Relaxed point defects in GaAl3Sb4 (P-43m)

Each is one defect in a periodic cell, named by the atoms that it adds and removes. Nearby atoms may have rearranged, and its site needn't be the most stable one. Unless it was free, the lattice is the bulk crystal's, which may come from another functional.

Sb in place of one Al atom (Al35Ga12Sb49, charge +2), relaxed in r2SCAN+rVV10:
96
Lattice="6.1463 12.2925 6.1463 6.1463 6.1463 -12.2925 -6.1463 12.2925 -6.1463" pbc="T T T"
Al 3.116 18.395 -15.303
Sb 1.532 16.883 -13.821
Sb 4.618 26.122 -13.818
Al 3.087 15.36 -12.277
Ga 0.064 18.39 -12.239
Al 3.121 21.452 -12.242
Sb 4.508 10.873 -10.882
Sb 1.524 13.831 -10.768
Sb 7.677 13.848 -10.757
Sb -1.543 16.899 -10.757
Sb 4.616 16.915 -10.764
Sb 4.625 23.073 -10.755
Sb 1.535 19.971 -10.73
Sb 6.144 9.229 -9.223
Al 3.032 12.328 -9.166
Al 0.008 15.368 -9.207
Al 6.148 15.385 -9.216
Al 3.084 18.424 -9.204
Al 0.004 21.512 -9.194
Al 6.149 21.497 -9.219
Al 3.068 24.574 -9.206
Al 6.147 27.636 -9.216
Sb 1.51 10.76 -7.676
Sb -1.537 13.821 -7.686
Sb 4.611 13.85 -7.684
Sb 1.531 16.91 -7.672
Sb 7.678 16.917 -7.675
Sb 4.607 19.979 -7.68
Sb 1.531 23.055 -7.666
Sb 7.67 23.07 -7.684
Sb 4.609 26.116 -7.68
Sb 4.527 7.576 -7.578
Sb 7.778 10.864 -7.564
Al -3.033 15.421 -6.179
Al 9.208 15.36 -6.156
Ga 6.131 18.433 -6.155
Ga 12.233 18.391 -6.194
Al 9.173 21.45 -6.19
Al 3.039 9.272 -6.103
Ga 0.002 12.308 -6.136
Ga 6.09 12.342 -6.097
Al 3.069 15.374 -6.135
Ga 0.012 18.452 -6.149
Al 3.073 21.51 -6.139
Ga 6.137 24.583 -6.143
Al 3.073 27.648 -6.147
Sb -4.521 13.72 -4.712
Sb 1.527 7.673 -4.612
Sb -1.532 10.765 -4.63
Sb 4.619 10.761 -4.59
Sb 1.542 13.825 -4.612
Sb 7.688 13.835 -4.597
Sb -1.504 16.908 -4.613
Sb 4.615 16.911 -4.615
Sb 10.761 16.882 -4.615
Sb 1.536 19.974 -4.609
Sb 7.654 19.972 -4.611
Sb 4.612 23.059 -4.615
Al 3.085 6.154 -3.071
Al 0.008 9.229 -3.07
Al 3.071 12.297 -3.059
Al 0.023 15.365 -3.069
Al 6.138 15.371 -3.069
Al 3.073 18.434 -3.075
Al 9.18 18.396 -3.127
Al -3.032 18.473 -3.125
Al -0.004 21.509 -3.082
Al 6.127 21.511 -3.071
Al 3.069 24.582 -3.079
Sb 1.529 4.615 -1.554
Sb -1.546 7.692 -1.553
Sb 4.609 7.681 -1.528
Sb 1.532 10.765 -1.529
Sb -1.509 13.828 -1.533
Sb 4.615 13.83 -1.532
Sb 1.538 16.911 -1.53
Sb 7.677 16.909 -1.519
Sb 4.605 19.973 -1.536
Sb 1.539 23.045 -1.537
Ga 0.054 6.198 -0.05
Al 3.081 9.228 -0.003
Ga 0.013 12.286 0.011
Ga 6.144 12.295 0.001
Al 3.076 15.364 -0.001
Ga 0.014 18.439 -0.002
Ga 6.138 18.443 -0.004
Al 3.072 21.503 0.003
Sb 4.617 10.763 1.527
Sb 1.537 13.83 1.529
Sb 7.68 13.825 1.529
Sb 4.616 16.91 1.523
Sb 1.537 19.972 1.535
Al 3.065 12.278 3.059
Al 6.147 15.365 3.053
Al 3.078 18.429 3.063
Sb 4.61 13.827 4.584

Sb in place of one Ga atom (Al36Ga11Sb49, charge +2), relaxed in r2SCAN+rVV10:
96
Lattice="6.1463 12.2925 6.1463 6.1463 6.1463 -12.2925 -6.1463 12.2925 -6.1463" pbc="T T T"
Al 0.063 15.32 -15.314
Sb 1.529 16.912 -13.792
Ga 0.006 12.303 -12.286
Al -3.063 15.377 -12.286
Al 3.084 15.358 -12.278
Ga 0 18.442 -12.263
Al 3.07 21.506 -12.28
Al 3.026 9.266 -12.239
Sb 4.623 10.784 -10.768
Sb 1.537 13.827 -10.756
Sb -1.53 16.906 -10.752
Sb 4.615 16.912 -10.761
Sb 4.616 23.051 -10.761
Sb 1.537 19.973 -10.748
Al -3.024 12.343 -9.26
Al 3.032 6.198 -9.172
Al 0.005 9.231 -9.209
Al 6.097 9.265 -9.171
Al 3.071 12.295 -9.213
Al 0.016 15.372 -9.221
Al 6.133 15.356 -9.225
Al 3.074 18.43 -9.217
Al 6.14 21.507 -9.215
Al 3.074 24.572 -9.221
Sb 4.616 7.68 -7.656
Sb 1.543 10.76 -7.678
Sb 7.687 10.769 -7.665
Sb -1.507 13.826 -7.677
Sb 4.609 13.826 -7.681
Sb 1.535 16.909 -7.675
Sb 7.648 16.91 -7.676
Sb 4.604 19.977 -7.684
Sb 1.529 23.052 -7.684
Sb 7.666 23.065 -7.689
Sb 4.597 26.118 -7.679
Al 9.174 15.32 -6.201
Al -3.023 15.411 -6.197
Ga 0.002 18.441 -6.158
Al 3.07 21.514 -6.153
Ga 0.008 6.157 -6.141
Al -3.021 9.172 -6.083
Al 3.073 9.226 -6.133
Ga 0.032 12.296 -6.146
Ga 6.135 12.295 -6.146
Al 3.074 15.363 -6.149
Ga 6.119 18.44 -6.147
Sb 1.538 7.681 -4.611
Sb -1.497 10.765 -4.619
Sb 4.62 10.763 -4.614
Sb 1.546 13.827 -4.61
Sb 7.676 13.821 -4.602
Sb -1.516 16.916 -4.608
Sb 4.61 16.906 -4.618
Sb 1.546 19.967 -4.618
Sb 7.656 19.969 -4.616
Sb 4.621 23.048 -4.625
Sb -4.495 13.932 -4.497
Sb 10.66 16.8 -4.508
Al 0.052 3.119 -3.119
Al -3.058 6.141 -3.06
Al 3.081 6.148 -3.076
Al 0.016 9.211 -3.063
Al 6.144 9.216 -3.073
Al 3.078 12.284 -3.073
Al 0.014 15.36 -3.077
Al 6.141 15.367 -3.076
Al 3.072 18.425 -3.072
Al -0.053 21.466 -3.119
Al -3.02 12.226 -3.021
Sb 4.614 19.971 -1.551
Sb 1.64 22.945 -1.633
Sb 1.527 4.638 -1.526
Sb -1.534 7.691 -1.536
Sb 4.612 7.68 -1.538
Sb 1.534 10.765 -1.533
Sb -1.526 13.843 -1.529
Sb 4.61 13.83 -1.543
Sb 1.533 16.904 -1.531
Sb 7.67 16.901 -1.527
Sb -1.533 19.95 -1.535
Sb -0.003 0.01 -0.004
Ga 0.003 6.174 0.002
Al 3.069 9.209 -0.013
Ga -0.001 12.279 -0.002
Ga 6.146 12.293 -0.026
Al 3.079 15.361 -0.007
Ga 0 18.417 0
Sb 1.538 7.689 1.537
Sb 4.618 10.763 1.502
Sb 1.524 13.84 1.523
Sb 7.676 13.822 1.512
Sb 4.607 16.919 1.518
Sb 1.533 19.947 1.533
Al 3.022 12.226 3.022
Al 3.065 6.137 3.063
Sb 4.487 13.943 4.487

Ga in place of one Sb atom (Al36Ga13Sb47, charge -2), relaxed in r2SCAN+rVV10:
96
Lattice="6.1463 12.2925 6.1463 6.1463 6.1463 -12.2925 -6.1463 12.2925 -6.1463" pbc="T T T"
Al 2.944 18.547 -15.492
Al -0.008 15.392 -15.362
Sb 1.559 16.924 -13.845
Al 3.113 9.22 -12.294
Ga 0.009 12.297 -12.289
Al -3.069 15.363 -12.28
Al 3.065 15.372 -12.301
Ga -0.006 18.438 -12.33
Al 3.075 21.513 -12.323
Sb 1.543 13.833 -10.756
Sb -1.52 16.918 -10.764
Sb 4.623 16.909 -10.767
Sb 1.532 19.974 -10.774
Sb 4.612 23.053 -10.769
Sb 4.636 10.745 -10.726
Al 6.264 9.098 -9.331
Al 3.107 6.133 -9.214
Al 0.013 9.216 -9.216
Al -3.067 12.278 -9.188
Al 3.077 12.278 -9.227
Al -0.006 15.354 -9.218
Al 6.152 15.365 -9.214
Al 3.075 18.438 -9.227
Al 0.002 21.512 -9.224
Al 6.157 21.519 -9.221
Al 3.078 24.583 -9.217
Sb 4.621 7.717 -7.702
Sb 7.644 10.745 -7.697
Sb 1.527 10.77 -7.666
Sb 4.607 13.827 -7.677
Sb -1.556 13.863 -7.672
Sb 1.53 16.913 -7.684
Sb 7.691 16.908 -7.677
Sb 4.616 19.978 -7.685
Sb 1.53 23.058 -7.673
Sb 7.689 23.053 -7.671
Sb 4.616 26.122 -7.68
Al -3.069 9.246 -6.154
Al 3.074 9.208 -6.15
Ga -0.04 12.291 -6.151
Ga 0.004 6.151 -6.139
Ga 6.164 12.288 -6.15
Al 3.068 15.365 -6.142
Al 9.243 15.38 -6.121
Ga -0.004 18.434 -6.129
Ga 6.163 18.448 -6.143
Al 3.082 21.516 -6.139
Ga -5.959 12.458 -5.963
Al -3.186 15.245 -6.029
Sb -1.551 16.892 -4.65
Sb 1.536 7.687 -4.603
Sb -1.554 10.778 -4.587
Sb 4.609 10.768 -4.617
Sb 1.517 13.827 -4.615
Sb 7.682 13.834 -4.61
Ga -4.575 13.873 -4.574
Sb 4.621 16.912 -4.617
Sb 10.795 16.941 -4.644
Sb 1.537 19.98 -4.611
Sb 7.702 19.977 -4.608
Sb 4.623 23.059 -4.611
Al 3.063 6.132 -3.068
Al -3.072 6.152 -3.073
Al -0.011 9.226 -3.08
Al 3.064 12.292 -3.072
Al -0.033 15.366 -3.071
Al 6.155 15.37 -3.064
Al -3.068 18.408 -3.068
Al 3.075 18.436 -3.069
Al 0.025 21.526 -3.05
Al -0.002 3.074 -3.035
Sb -1.569 13.795 -1.567
Sb 1.565 4.598 -1.511
Sb -1.528 7.681 -1.527
Sb 4.616 7.681 -1.539
Sb 1.526 10.762 -1.523
Sb 4.608 13.832 -1.531
Sb 1.523 16.906 -1.535
Sb 7.684 16.914 -1.525
Sb -1.543 19.98 -1.543
Sb 4.612 19.975 -1.532
Sb 1.504 23.086 -1.5
Ga -0.001 6.117 0.001
Al 3.077 9.218 0.007
Ga -0.011 12.324 -0.01
Ga 6.149 12.302 0.016
Al 3.071 15.373 0.01
Ga 0.002 18.454 0.002
Sb 1.536 7.674 1.536
Sb 4.616 10.763 1.543
Sb 1.544 13.82 1.543
Sb 4.623 16.907 1.54
Sb 1.536 19.989 1.535
Sb 7.686 13.83 1.554
Al 3.102 12.317 3.102
Sb 4.657 13.795 4.656
